Relaxed surfaces of CsTa10W12Nb4S4 (P4/mmm)

Miller indices refer to the conventional cell with roughly a = 4.6 Å, c = 27.3 Å. A slab's termination, or an adsorbate's site, needn't be the most stable one. Unless it was free, the lattice is the bulk crystal's, which may come from another functional.

A (001) slab (2 Cs, 8 Nb, 8 S, 20 Ta and 24 W atoms), relaxed in r2SCAN:
62
Lattice="6.4787 0 0 0 6.4787 0 0 0 43.5526" pbc="T T F"
Cs 0 0 8.351
S 1.615 1.615 10.982
S 4.864 1.615 10.982
S 1.615 4.864 10.982
S 4.864 4.864 10.982
Nb 3.239 0 12.028
Nb 0 3.239 12.028
Nb 3.239 3.239 12.02
Nb 0 0 12.088
Ta 1.624 1.624 13.812
Ta 4.855 1.624 13.812
Ta 1.624 4.855 13.812
Ta 4.855 4.855 13.812
W 0 0 15.356
W 3.239 0 15.354
W 0 3.239 15.354
W 3.239 3.239 15.353
Ta 1.619 1.619 16.971
Ta 4.859 1.619 16.971
Ta 1.619 4.859 16.971
Ta 4.859 4.859 16.971
W 0 0 18.63
W 3.239 0 18.629
W 0 3.239 18.629
W 3.239 3.239 18.627
W 1.62 1.62 20.142
W 4.859 1.62 20.142
W 1.62 4.859 20.142
W 4.859 4.859 20.142
Ta 0 0 21.777
Ta 3.239 0 21.776
Ta 0 3.239 21.776
Ta 3.239 3.239 21.775
W 1.62 1.62 23.41
W 4.859 1.62 23.41
W 1.62 4.859 23.41
W 4.859 4.859 23.41
W 0 0 24.925
W 3.239 0 24.924
W 0 3.239 24.924
W 3.239 3.239 24.923
Ta 1.62 1.62 26.582
Ta 4.859 1.62 26.582
Ta 1.62 4.859 26.582
Ta 4.859 4.859 26.582
W 0 0 28.2
W 3.239 0 28.199
W 0 3.239 28.199
W 3.239 3.239 28.196
Ta 1.616 1.616 29.74
Ta 4.863 1.616 29.74
Ta 1.616 4.863 29.74
Ta 4.863 4.863 29.74
Nb 0 0 31.533
Nb 3.239 0 31.524
Nb 0 3.239 31.524
Nb 3.239 3.239 31.464
S 1.624 1.624 32.571
S 4.854 1.624 32.571
S 1.624 4.854 32.571
S 4.854 4.854 32.571
Cs 3.239 3.239 35.202

A (100) slab (3 Cs, 12 Nb, 12 S, 30 Ta and 36 W atoms), relaxed in r2SCAN with the first 31 atoms held:
93
Lattice="4.5811 0 0 0 27.1726 0 0 0 27.8328" pbc="T T F"
Ta 2.291 0 12.771
W 0 1.637 12.771
W 2.291 3.151 12.771
Ta 0 4.812 12.771
W 2.291 6.428 12.771
Ta 0 7.97 12.771
Nb 2.291 9.755 12.771
S 0 10.81 12.771
S 0 16.363 12.771
Nb 2.291 17.418 12.771
Ta 0 19.203 12.771
W 2.291 20.745 12.771
Ta 0 22.361 12.771
W 2.291 24.022 12.771
W 0 25.535 12.771
Ta 0 0 15.062
W 2.291 1.637 15.062
W 0 3.152 15.062
Ta 2.291 4.812 15.062
W 0 6.428 15.062
Ta 2.291 7.97 15.062
Nb 0 9.714 15.062
S 2.291 10.81 15.062
Cs 0 13.586 15.062
S 2.291 16.363 15.062
Nb 0 17.459 15.062
Ta 2.291 19.203 15.062
W 0 20.745 15.062
Ta 2.291 22.361 15.062
W 0 24.021 15.062
W 2.291 25.535 15.062
S 0 10.17 7.782
S 0 17.003 7.782
Ta 0 4.626 8.239
Ta 0 7.663 8.176
Nb 2.291 9.353 8.247
Nb 2.291 17.82 8.247
Ta 0 19.51 8.176
Ta 0 22.546 8.239
Ta 2.291 0 8.254
W 0 1.602 8.322
W 2.291 3.053 8.322
W 2.291 6.222 8.26
W 2.291 20.951 8.26
W 2.291 24.12 8.322
W 0 25.571 8.322
Cs 0 13.586 9.102
Nb 0 9.691 10.4
S 2.291 10.772 10.372
S 2.291 16.4 10.372
Nb 0 17.482 10.4
Ta 0 0 10.518
W 2.291 1.606 10.515
W 0 3.123 10.512
Ta 2.291 4.759 10.507
W 0 6.342 10.492
Ta 2.291 7.898 10.466
Ta 2.291 19.275 10.466
W 0 20.83 10.492
Ta 2.291 22.413 10.507
W 0 24.05 10.512
W 2.291 25.567 10.515
Ta 2.291 0 17.316
W 0 1.608 17.319
W 2.291 3.127 17.322
Ta 0 4.767 17.328
W 2.291 6.35 17.344
W 2.291 20.823 17.344
Ta 0 22.406 17.328
W 2.291 24.046 17.322
W 0 25.564 17.319
Ta 0 7.905 17.368
Nb 2.291 9.73 17.446
S 0 10.796 17.444
S 0 16.376 17.444
Nb 2.291 17.443 17.446
Ta 0 19.268 17.368
W 2.291 1.61 19.509
W 0 3.061 19.51
W 0 24.111 19.51
W 2.291 25.563 19.509
Ta 0 0 19.576
Ta 2.291 4.645 19.592
W 0 6.244 19.572
Nb 0 9.368 19.577
Nb 0 17.804 19.577
W 0 20.929 19.572
Ta 2.291 22.528 19.592
Ta 2.291 7.692 19.656
Ta 2.291 19.481 19.656
Cs 0 13.586 19.836
S 2.291 10.231 20.053
S 2.291 16.942 20.053

A (101) slab (3 Cs, 12 Nb, 12 S, 30 Ta and 36 W atoms), relaxed in r2SCAN with the first 45 atoms held:
93
Lattice="4.5811 0 0 0 27.5561 0 0 0 31.2675" pbc="T T F"
W 2.291 0.091 12.518
S 0 14.993 12.707
W 0 1.585 12.77
Nb 2.291 16.033 12.883
Ta 2.291 3.221 13.046
Ta 0 17.793 13.179
W 0 4.815 13.314
W 2.291 19.314 13.436
Ta 2.291 6.336 13.571
Ta 0 20.907 13.705
Nb 0 8.055 13.861
S 2.291 9.136 14.043
W 2.291 22.545 13.981
W 0 24.038 14.232
Cs 0 11.874 14.504
Ta 2.291 25.652 14.504
W 0 27.267 14.777
W 2.291 1.203 15.028
S 2.291 14.612 14.966
Nb 0 15.693 15.148
Ta 0 2.841 15.304
Ta 2.291 17.413 15.438
W 2.291 4.435 15.573
W 0 18.933 15.695
Ta 0 5.955 15.829
Ta 2.291 20.527 15.963
Nb 2.291 7.715 16.126
W 0 22.163 16.239
S 0 8.755 16.301
W 2.291 23.657 16.491
Ta 0 25.271 16.763
W 2.291 26.886 17.035
S 0 14.231 17.225
W 0 0.823 17.287
Nb 2.291 15.272 17.4
Ta 2.291 2.46 17.563
Ta 0 17.032 17.697
W 0 4.053 17.832
W 2.291 18.552 17.953
Ta 2.291 5.574 18.088
Ta 0 20.146 18.222
Nb 0 7.294 18.378
W 2.291 21.784 18.498
S 2.291 8.374 18.56
W 0 23.276 18.75
S 0 16.467 7.91
Nb 2.291 17.178 8.494
Ta 0 18.872 8.703
W 2.291 20.278 9.025
Ta 0 21.86 9.27
W 2.291 23.403 9.612
Cs 0 12.598 9.926
W 0 24.835 9.852
Ta 2.291 26.436 10.047
W 0 0.464 10.373
S 2.291 15.398 10.354
W 2.291 1.906 10.615
Nb 0 16.505 10.553
Ta 0 3.493 10.813
Ta 2.291 18.259 10.919
W 2.291 5.074 11.103
W 0 19.787 11.204
Ta 0 6.522 11.267
S 0 9.088 11.38
Ta 2.291 21.347 11.481
Nb 2.291 8.184 11.657
W 0 22.963 11.758
W 2.291 24.462 12.011
Ta 0 26.052 12.276
Ta 2.291 24.869 18.99
W 0 26.456 19.255
W 2.291 0.397 19.508
Cs 0 11.241 19.513
Nb 0 15.22 19.611
Ta 0 2.01 19.786
S 2.291 14.296 19.902
Ta 2.291 16.857 19.999
W 2.291 3.568 20.065
W 0 18.301 20.166
Ta 0 5.098 20.366
Ta 2.291 19.879 20.455
Nb 2.291 6.85 20.72
W 0 21.46 20.654
S 0 7.847 20.902
W 2.291 22.902 20.895
Ta 0 24.482 21.221
W 2.291 26.075 21.416
W 0 27.508 21.654
Ta 2.291 1.483 22
W 0 3.052 22.252
Ta 2.291 4.453 22.573
Nb 0 6.143 22.811
S 2.291 6.822 23.395

A (101) slab (5 Cs, 20 Nb, 20 S, 50 Ta and 60 W atoms), relaxed in r2SCAN with the first 45 atoms held:
155
Lattice="4.5811 0 0 0 27.5561 0 0 0 40.3022" pbc="T T F"
W 2.291 26.886 17.035
S 0 14.231 17.225
W 0 0.823 17.287
Nb 2.291 15.272 17.4
Ta 2.291 2.46 17.563
Ta 0 17.032 17.697
W 0 4.053 17.832
W 2.291 18.552 17.953
Ta 2.291 5.574 18.088
Ta 0 20.146 18.222
Nb 0 7.294 18.378
W 2.291 21.784 18.498
S 2.291 8.374 18.56
W 0 23.276 18.75
Cs 0 11.112 19.022
Ta 2.291 24.89 19.022
W 0 26.505 19.294
W 2.291 0.441 19.546
S 2.291 13.85 19.483
Nb 0 14.931 19.666
Ta 0 2.079 19.822
Ta 2.291 16.651 19.956
W 2.291 3.673 20.09
W 0 18.172 20.212
Ta 0 5.193 20.347
Ta 2.291 19.765 20.481
Nb 2.291 6.953 20.643
S 0 7.994 20.819
W 0 21.402 20.756
W 2.291 22.895 21.008
Ta 0 24.51 21.28
W 2.291 26.124 21.553
S 0 13.47 21.742
W 0 0.062 21.804
Nb 2.291 14.51 21.917
Ta 2.291 1.698 22.08
Ta 0 16.27 22.214
W 0 3.292 22.349
W 2.291 17.79 22.47
Ta 2.291 4.812 22.605
Ta 0 19.384 22.739
Nb 0 6.532 22.895
W 2.291 21.022 23.015
S 2.291 7.613 23.078
W 0 22.514 23.267
S 0 16.542 7.779
Nb 2.291 17.174 8.462
Ta 0 18.897 8.684
W 2.291 20.289 9.055
Ta 0 21.861 9.329
W 2.291 23.39 9.686
Cs 0 12.509 9.803
W 0 24.813 9.935
Ta 2.291 26.39 10.123
S 2.291 15.237 10.154
Nb 0 16.471 10.405
W 0 0.388 10.452
W 2.291 1.818 10.679
Ta 0 3.384 10.839
Ta 2.291 18.271 10.886
W 2.291 4.96 11.104
Ta 0 6.404 11.217
S 0 8.97 11.168
W 0 19.781 11.221
Nb 2.291 8.066 11.549
Ta 2.291 21.328 11.537
W 0 22.934 11.838
W 2.291 24.428 12.097
Ta 0 26.009 12.367
S 0 14.986 12.506
W 2.291 0.038 12.617
Nb 2.291 15.992 12.622
W 0 1.537 12.854
Ta 2.291 3.158 13.1
Ta 0 17.76 13.1
W 0 4.724 13.314
W 2.291 19.291 13.446
Ta 2.291 6.265 13.52
Nb 0 8.059 13.656
S 2.291 9.177 13.846
Ta 0 20.877 13.758
W 2.291 22.52 14.058
W 0 24.015 14.317
Cs 0 11.887 14.42
Ta 2.291 25.629 14.59
W 0 27.246 14.844
S 2.291 14.709 14.865
Nb 0 15.705 15.027
W 2.291 1.193 15.081
Ta 0 2.838 15.341
Ta 2.291 17.38 15.392
W 2.291 4.437 15.586
W 0 18.901 15.687
Ta 0 5.982 15.793
Nb 2.291 7.75 16.007
Ta 2.291 20.496 15.981
S 0 8.723 16.171
W 0 22.14 16.271
W 2.291 23.64 16.528
Ta 0 25.261 16.802
Ta 2.291 24.141 23.499
Cs 0 10.331 23.729
W 0 25.761 23.774
W 2.291 27.263 24.033
S 2.291 13.131 24.136
Ta 0 1.351 24.326
Nb 0 14.132 24.307
Ta 2.291 15.862 24.507
W 2.291 2.945 24.623
W 0 17.409 24.716
Ta 0 4.466 24.914
Ta 2.291 19.008 24.959
W 0 20.651 25.22
Nb 2.291 6.174 25.271
S 0 7.154 25.435
W 2.291 22.154 25.457
Ta 0 23.772 25.711
W 2.291 25.385 25.984
W 0 26.88 26.246
Ta 2.291 0.965 26.549
S 0 12.664 26.461
Nb 2.291 13.75 26.645
Ta 0 15.582 26.779
W 0 2.552 26.867
W 2.291 17.124 26.985
Ta 2.291 4.08 27.206
Ta 0 18.688 27.199
W 2.291 20.307 27.446
Nb 0 5.797 27.627
W 0 21.803 27.683
S 2.291 6.835 27.803
Ta 2.291 23.388 27.932
W 0 24.965 28.202
W 2.291 26.458 28.465
Ta 0 0.506 28.769
Cs 0 9.785 28.833
Nb 0 13.81 28.751
W 2.291 2.051 29.094
S 2.291 12.881 29.146
Ta 2.291 15.448 29.079
W 0 16.891 29.194
Ta 0 3.573 29.447
Ta 2.291 18.463 29.462
W 0 20.024 29.621
W 2.291 21.453 29.85
Nb 2.291 5.331 29.908
S 0 6.369 30.12
Ta 0 23.002 30.179
W 2.291 24.571 30.366
W 0 25.993 30.617
Ta 2.291 27.504 30.981
W 0 1.506 31.26
Ta 2.291 2.888 31.64
Nb 0 4.572 31.923
S 2.291 5.221 32.564

A (201) slab (5 Cs, 20 Nb, 20 S, 50 Ta and 60 W atoms), relaxed in r2SCAN with the first 56 atoms held:
155
Lattice="4.5811 0 0 0 54.5379 0 0 0 27.559" pbc="T T F"
Ta 2.291 4.41 11.785
Ta 0 31.679 11.785
W 0 6.02 11.92
W 2.291 33.289 11.92
Ta 2.291 7.557 12.05
Ta 0 34.826 12.05
Nb 0 9.295 12.196
Nb 2.291 36.604 12.2
S 2.291 10.387 12.288
S 0 37.656 12.288
Cs 0 13.153 12.522
S 2.291 15.92 12.755
Nb 0 17.012 12.847
S 0 43.189 12.755
Nb 2.291 44.241 12.844
Ta 2.291 18.75 12.993
Ta 0 46.019 12.993
W 0 20.287 13.123
W 2.291 47.555 13.123
Ta 2.291 21.897 13.259
Ta 0 49.166 13.259
W 0 23.551 13.398
W 2.291 50.821 13.398
W 2.291 25.06 13.525
W 0 52.329 13.525
Ta 0 26.692 13.663
Ta 2.291 53.961 13.663
W 0 1.054 13.8
W 2.291 28.323 13.8
W 2.291 2.562 13.928
W 0 29.833 13.928
Ta 0 4.217 14.067
Ta 2.291 31.486 14.067
W 2.291 5.828 14.203
W 0 33.097 14.203
Ta 0 7.364 14.332
Ta 2.291 34.633 14.332
Nb 2.291 9.143 14.482
Nb 0 36.371 14.479
S 0 10.194 14.571
S 2.291 37.463 14.571
Cs 0 40.23 14.804
S 0 15.728 15.037
S 2.291 42.997 15.037
Nb 2.291 16.779 15.126
Nb 0 44.089 15.129
Ta 0 18.558 15.276
Ta 2.291 45.827 15.276
W 2.291 20.094 15.405
W 0 47.363 15.405
Ta 0 21.705 15.541
Ta 2.291 48.974 15.541
W 2.291 23.36 15.681
W 0 50.627 15.681
W 0 24.868 15.808
W 2.291 52.137 15.808
S 2.291 17.094 7.797
S 0 44.281 7.845
Nb 0 17.81 8.323
Ta 2.291 19.517 8.426
Nb 2.291 45.044 8.362
Ta 0 46.743 8.438
W 0 20.937 8.638
W 2.291 48.171 8.65
Ta 2.291 22.522 8.755
Ta 0 49.766 8.76
W 0 24.079 8.975
W 2.291 51.332 8.976
W 2.291 25.525 9.094
W 0 52.779 9.095
Ta 0 27.117 9.155
Ta 2.291 54.374 9.156
W 0 1.422 9.364
W 2.291 28.703 9.364
W 2.291 2.87 9.482
Ta 0 4.462 9.537
W 0 30.151 9.482
Ta 2.291 31.749 9.539
S 0 10.042 9.636
S 2.291 37.367 9.623
W 2.291 6.063 9.697
Ta 0 7.513 9.733
W 0 33.348 9.699
Ta 2.291 34.803 9.738
Cs 0 40.503 9.811
Nb 2.291 9.217 9.989
Nb 0 36.474 9.997
S 0 16.291 10.375
S 2.291 43.451 10.37
Nb 2.291 17.277 10.48
Nb 0 44.53 10.493
Ta 0 19.041 10.682
Ta 2.291 46.296 10.701
W 2.291 20.592 10.858
W 0 47.847 10.86
Ta 0 22.163 11.011
Ta 2.291 49.418 11.012
W 2.291 23.791 11.156
W 0 51.051 11.155
W 0 25.306 11.283
W 2.291 52.565 11.282
Ta 2.291 26.909 11.42
Ta 0 54.171 11.42
W 2.291 1.242 11.55
W 0 28.517 11.55
W 0 2.76 11.675
W 2.291 30.033 11.674
Ta 2.291 26.481 15.917
Ta 0 53.748 15.915
W 2.291 0.815 16.048
W 0 28.089 16.048
W 0 2.332 16.172
W 2.291 29.606 16.173
Ta 2.291 3.965 16.313
Ta 0 31.24 16.314
W 0 5.537 16.465
W 2.291 32.812 16.47
Ta 2.291 7.088 16.624
Ta 0 34.36 16.619
Nb 0 8.853 16.833
Nb 2.291 36.156 16.855
S 0 37.2 16.939
S 2.291 9.93 16.955
Nb 0 16.911 17.332
Nb 2.291 44.149 17.331
Cs 0 12.883 17.504
Ta 2.291 18.582 17.586
W 0 20.037 17.628
Ta 0 45.843 17.59
W 2.291 47.301 17.629
S 2.291 16.016 17.702
S 0 43.279 17.691
Ta 2.291 21.635 17.796
Ta 0 48.902 17.795
W 0 23.235 17.862
W 2.291 50.502 17.863
W 2.291 24.687 17.985
W 0 51.955 17.985
W 0 0.607 18.237
Ta 0 26.284 18.182
W 2.291 27.888 18.236
Ta 2.291 53.547 18.183
W 2.291 2.053 18.352
W 0 29.333 18.352
Ta 0 3.618 18.566
Ta 2.291 30.906 18.569
W 2.291 5.213 18.676
W 0 32.502 18.678
Ta 0 6.641 18.886
Ta 2.291 33.933 18.893
Nb 2.291 8.339 18.964
Nb 0 35.587 18.956
S 0 9.103 19.481
S 2.291 36.442 19.51
Cs 0 39.342 19.546

A (201) slab (5 Cs, 20 Nb, 20 S, 50 Ta and 60 W atoms), relaxed in r2SCAN with the first 63 atoms held:
155
Lattice="4.5811 0 0 0 54.5379 0 0 0 29.6083" pbc="T T F"
Cs 0 40.23 12.522
S 0 15.728 12.755
Nb 2.291 16.779 12.844
S 2.291 42.997 12.755
Nb 0 44.089 12.847
Ta 0 18.558 12.993
Ta 2.291 45.827 12.993
W 2.291 20.094 13.123
W 0 47.363 13.123
Ta 0 21.705 13.259
Ta 2.291 48.974 13.259
W 2.291 23.36 13.398
W 0 50.627 13.398
W 0 24.868 13.525
W 2.291 52.137 13.525
Ta 2.291 26.499 13.663
Ta 0 53.768 13.663
W 2.291 0.862 13.8
W 0 28.131 13.8
W 0 2.371 13.928
W 2.291 29.639 13.928
Ta 2.291 4.025 14.067
Ta 0 31.294 14.067
W 0 5.635 14.203
W 2.291 32.905 14.203
Ta 2.291 7.172 14.332
Ta 0 34.441 14.332
Nb 0 8.91 14.479
Nb 2.291 36.219 14.482
S 2.291 10.002 14.571
S 0 37.271 14.571
Cs 0 12.769 14.804
S 2.291 15.536 15.037
S 0 42.804 15.037
Nb 0 16.628 15.129
Nb 2.291 43.856 15.126
Ta 2.291 18.365 15.276
Ta 0 45.634 15.276
W 0 19.902 15.405
W 2.291 47.171 15.405
Ta 2.291 21.512 15.541
Ta 0 48.781 15.541
W 0 23.166 15.681
W 2.291 50.436 15.681
W 2.291 24.675 15.808
W 0 51.944 15.808
Ta 0 26.307 15.945
Ta 2.291 53.576 15.945
W 0 0.669 16.083
W 2.291 27.938 16.083
W 2.291 2.178 16.21
W 0 29.448 16.21
Ta 0 3.833 16.35
Ta 2.291 31.102 16.35
W 2.291 5.443 16.485
W 0 32.712 16.485
Ta 0 6.979 16.615
Ta 2.291 34.248 16.615
Nb 2.291 8.758 16.765
Nb 0 35.986 16.761
S 0 9.809 16.853
S 2.291 37.078 16.853
Cs 0 39.845 17.087
S 0 16.779 7.857
Nb 2.291 17.539 8.379
Ta 0 19.243 8.442
W 2.291 20.671 8.647
Ta 0 22.264 8.759
W 2.291 23.825 8.972
W 0 25.27 9.095
Ta 2.291 26.869 9.159
W 0 28.455 9.361
W 2.291 29.902 9.484
Ta 0 31.469 9.529
S 0 37.007 9.535
W 2.291 33.053 9.679
Ta 0 34.492 9.713
Nb 2.291 36.176 9.911
Cs 0 13.1 10.18
S 0 43.767 10.204
S 2.291 15.924 10.382
Nb 0 17.045 10.486
Ta 2.291 18.825 10.704
Nb 2.291 44.529 10.684
Ta 0 46.246 10.719
W 0 20.37 10.86
W 2.291 47.683 10.928
Ta 2.291 21.945 11.007
Ta 0 49.283 11.042
W 0 23.575 11.15
W 2.291 50.878 11.24
W 2.291 25.085 11.279
Ta 0 26.684 11.418
W 0 52.344 11.358
Ta 2.291 53.962 11.425
W 2.291 28.282 11.549
W 0 1.03 11.63
W 0 29.793 11.674
W 2.291 2.495 11.76
Ta 0 4.109 11.833
Ta 2.291 31.421 11.803
S 0 9.735 11.921
W 0 32.998 11.92
W 2.291 5.707 11.986
Ta 0 7.168 12.022
Ta 2.291 34.55 12.017
Nb 0 36.315 12.105
S 2.291 37.381 12.173
Nb 2.291 8.857 12.277
Nb 0 43.977 17.328
S 0 15.34 17.407
Nb 2.291 16.405 17.502
Ta 0 18.231 17.577
Ta 2.291 45.649 17.581
W 0 47.107 17.62
W 2.291 19.782 17.685
S 2.291 43.089 17.686
Ta 0 21.36 17.801
Ta 2.291 48.704 17.776
W 0 50.316 17.848
W 2.291 22.995 17.934
W 2.291 51.78 17.978
W 0 24.505 18.058
W 2.291 0.471 18.25
Ta 2.291 26.107 18.19
Ta 0 53.388 18.184
W 0 27.704 18.328
W 0 1.935 18.368
W 2.291 29.215 18.457
Ta 2.291 3.537 18.566
Ta 0 30.842 18.603
W 0 5.138 18.681
W 2.291 32.417 18.752
Ta 2.291 6.585 18.887
Nb 0 8.273 18.915
Ta 0 33.966 18.927
Nb 2.291 35.738 19.13
S 0 36.739 19.227
S 2.291 9.1 19.421
Cs 0 12.377 19.544
Nb 0 16.584 19.653
Ta 2.291 18.247 19.875
W 0 19.698 19.914
S 2.291 15.685 20.056
Ta 2.291 21.288 20.069
W 0 22.869 20.12
W 2.291 24.315 20.242
Ta 0 25.906 20.445
W 2.291 27.505 20.513
W 0 28.952 20.635
Ta 2.291 30.504 20.853
W 0 32.086 20.976
Ta 2.291 33.508 21.181
Nb 0 35.213 21.279
S 2.291 35.933 21.804

A (102) slab (3 Cs, 12 Nb, 12 S, 30 Ta and 36 W atoms), relaxed in r2SCAN with the first 64 atoms held:
93
Lattice="4.5811 0 0 0 28.6757 0 0 0 34.14" pbc="T T F"
S 0 13.31 12.531
W 2.291 28.002 12.65
W 0 21.298 12.807
Nb 2.291 14.309 12.868
Ta 0 0.9 13.181
W 2.291 22.733 13.291
Ta 0 16.001 13.438
W 2.291 2.432 13.698
Cs 0 9.947 13.814
Ta 0 24.285 13.814
W 2.291 17.462 13.931
Ta 0 3.893 14.19
W 2.291 25.836 14.337
Ta 0 18.993 14.447
S 2.291 12.578 14.701
Nb 2.291 5.584 14.76
W 0 27.271 14.821
W 2.291 20.567 14.978
S 0 6.584 15.098
Nb 0 13.616 15.052
Ta 2.291 0.168 15.352
W 0 22.001 15.462
Ta 2.291 15.269 15.609
W 0 1.7 15.868
Ta 2.291 23.553 15.985
W 0 16.73 16.102
Ta 2.291 3.161 16.361
W 0 25.104 16.508
Ta 2.291 18.261 16.618
Nb 0 4.813 16.918
S 0 11.846 16.872
W 2.291 26.538 16.991
W 0 19.834 17.148
Nb 2.291 12.846 17.209
S 2.291 5.852 17.268
Ta 0 28.112 17.522
W 2.291 21.269 17.632
Ta 0 14.537 17.779
W 2.291 0.968 18.039
Cs 0 8.483 18.155
Ta 0 22.821 18.155
W 2.291 15.998 18.272
Ta 0 2.429 18.531
W 2.291 24.372 18.678
Ta 0 17.53 18.788
S 2.291 11.114 19.042
Nb 2.291 4.12 19.101
W 0 25.808 19.162
W 2.291 19.103 19.319
S 0 5.12 19.439
Nb 0 12.153 19.393
Ta 2.291 27.38 19.693
W 0 20.538 19.803
Ta 2.291 13.805 19.95
W 0 0.236 20.209
Ta 2.291 22.089 20.326
W 0 15.266 20.443
Ta 2.291 1.697 20.702
W 0 23.64 20.849
Ta 2.291 16.798 20.959
Nb 0 3.35 21.259
W 2.291 25.075 21.332
W 0 18.37 21.489
S 2.291 4.388 21.609
S 0 15.595 7.979
Nb 2.291 16.159 8.669
Ta 0 17.789 9.176
W 2.291 19.122 9.71
Ta 0 20.635 10.191
S 2.291 14.225 10.305
Nb 0 15.144 10.635
W 2.291 22.103 10.772
W 0 23.486 11.24
Ta 2.291 16.811 11.258
Ta 2.291 25.045 11.705
W 0 18.275 11.793
Ta 2.291 19.768 12.307
W 0 26.582 12.276
Ta 0 26.608 21.834
W 2.291 19.793 21.864
W 2.291 28.097 22.348
Ta 0 21.33 22.436
Cs 0 6.764 22.785
Ta 0 0.886 22.881
W 2.291 22.891 22.902
W 0 24.274 23.37
Nb 2.291 2.566 23.505
S 0 3.534 23.847
Ta 2.291 25.743 23.95
W 0 27.258 24.431
Ta 2.291 28.592 24.966
Nb 0 1.545 25.458
S 2.291 2.134 26.141

A (210) slab (5 Cs, 20 Nb, 20 S, 50 Ta and 60 W atoms), relaxed in r2SCAN with the first 62 atoms held:
155
Lattice="10.2437 0 0 0 27.1726 0 0 0 25.5993" pbc="T T F"
Ta 6.146 0 11.263
W 1.024 1.637 11.263
W 6.146 3.152 11.263
Ta 1.024 4.812 11.263
W 6.146 6.428 11.263
Ta 1.024 7.97 11.263
Nb 6.146 9.714 11.263
S 1.024 10.81 11.263
Cs 6.146 13.586 11.263
S 1.024 16.363 11.263
Nb 6.146 17.459 11.263
Ta 1.024 19.203 11.263
W 6.146 20.745 11.263
Ta 1.024 22.361 11.263
W 6.146 24.021 11.263
W 1.024 25.535 11.263
Ta 9.219 0 12.287
W 4.097 1.637 12.287
W 9.219 3.151 12.287
Ta 4.097 4.812 12.287
W 9.219 6.428 12.287
Ta 4.097 7.97 12.287
Nb 9.219 9.755 12.287
S 4.097 10.81 12.287
S 4.097 16.363 12.287
Nb 9.219 17.418 12.287
Ta 4.097 19.203 12.287
W 9.219 20.745 12.287
Ta 4.097 22.361 12.287
W 9.219 24.022 12.287
W 4.097 25.535 12.287
Ta 2.049 0 13.312
W 7.171 1.637 13.312
W 2.049 3.152 13.312
Ta 7.171 4.812 13.312
W 2.049 6.428 13.312
Ta 7.171 7.97 13.312
Nb 2.049 9.714 13.312
S 7.171 10.81 13.312
Cs 2.049 13.586 13.312
S 7.171 16.363 13.312
Nb 2.049 17.459 13.312
Ta 7.171 19.203 13.312
W 2.049 20.745 13.312
Ta 7.171 22.361 13.312
W 2.049 24.021 13.312
W 7.171 25.535 13.312
Ta 5.122 0 14.336
W 0 1.637 14.336
W 5.122 3.151 14.336
Ta 0 4.812 14.336
W 5.122 6.428 14.336
Ta 0 7.97 14.336
Nb 5.122 9.755 14.336
S 0 10.81 14.336
S 0 16.363 14.336
Nb 5.122 17.418 14.336
Ta 0 19.203 14.336
W 5.122 20.745 14.336
Ta 0 22.361 14.336
W 5.122 24.022 14.336
W 0 25.535 14.336
S 1.926 10.18 7.869
S 1.926 16.993 7.869
Nb 7.294 9.066 8.218
Nb 7.294 18.107 8.218
Ta 2.016 4.711 8.349
W 7.22 6.353 8.316
Ta 2.013 7.73 8.283
Cs 1.231 13.586 8.264
Ta 2.013 19.442 8.283
W 7.22 20.82 8.316
Ta 2.016 22.462 8.349
Ta 7.134 0 8.379
W 1.986 1.718 8.424
W 7.099 3.074 8.419
W 7.099 24.098 8.419
W 1.986 25.454 8.424
S 5.183 10.363 8.973
S 5.183 16.809 8.973
Ta 0.04 0 9.186
Ta 5.157 4.744 9.176
W 0.03 6.362 9.192
Ta 5.116 7.787 9.2
Nb 0 9.478 9.207
Nb 0 17.694 9.207
Ta 5.116 19.385 9.2
W 0.03 20.811 9.192
Ta 5.157 22.428 9.176
W 5.192 1.65 9.277
W 0.058 3.106 9.279
W 0.058 24.067 9.279
W 5.192 25.523 9.277
Nb 3.097 9.656 10.129
S 8.211 10.586 10.078
S 8.211 16.586 10.078
Nb 3.097 17.517 10.129
Ta 3.068 0 10.232
W 8.208 1.619 10.249
W 3.074 6.343 10.235
W 3.074 20.83 10.235
W 8.208 25.554 10.249
W 3.084 3.142 10.254
Ta 8.201 4.783 10.252
Ta 8.203 7.882 10.294
Ta 8.203 19.29 10.294
Ta 8.201 22.39 10.252
W 3.084 24.03 10.254
W 8.185 3.145 15.346
Ta 3.067 4.787 15.35
Ta 3.067 7.887 15.308
Ta 3.067 19.285 15.308
Ta 3.067 22.386 15.35
W 8.185 24.028 15.346
Ta 8.199 0 15.367
W 3.06 1.619 15.351
W 8.193 6.352 15.365
W 8.193 20.821 15.365
W 3.06 25.553 15.351
Nb 8.165 9.655 15.468
S 3.051 10.625 15.51
S 3.051 16.547 15.51
Nb 8.165 17.518 15.468
W 6.075 1.653 16.322
W 0.966 3.105 16.319
W 0.966 24.067 16.319
W 6.075 25.52 16.322
Ta 0.985 0 16.414
Ta 6.114 4.753 16.422
W 0.991 6.369 16.403
Ta 6.148 7.805 16.396
Nb 1.028 9.506 16.4
Nb 1.028 17.666 16.4
Ta 6.148 19.368 16.396
W 0.991 20.804 16.403
Ta 6.114 22.42 16.422
S 6.083 10.396 16.647
S 6.083 16.777 16.647
Cs 9.037 13.586 16.772
Ta 4.132 0 17.218
W 9.28 1.72 17.174
W 4.17 3.079 17.178
Ta 9.258 4.72 17.247
Cs 4.434 13.586 17.158
Ta 9.258 22.453 17.247
W 4.17 24.094 17.178
W 9.28 25.453 17.174
W 4.066 6.365 17.276
Ta 9.264 7.75 17.31
Ta 9.264 19.423 17.31
W 4.066 20.808 17.276
Nb 3.956 9.085 17.378
Nb 3.956 18.087 17.378
S 9.334 10.209 17.718
S 9.334 16.964 17.718
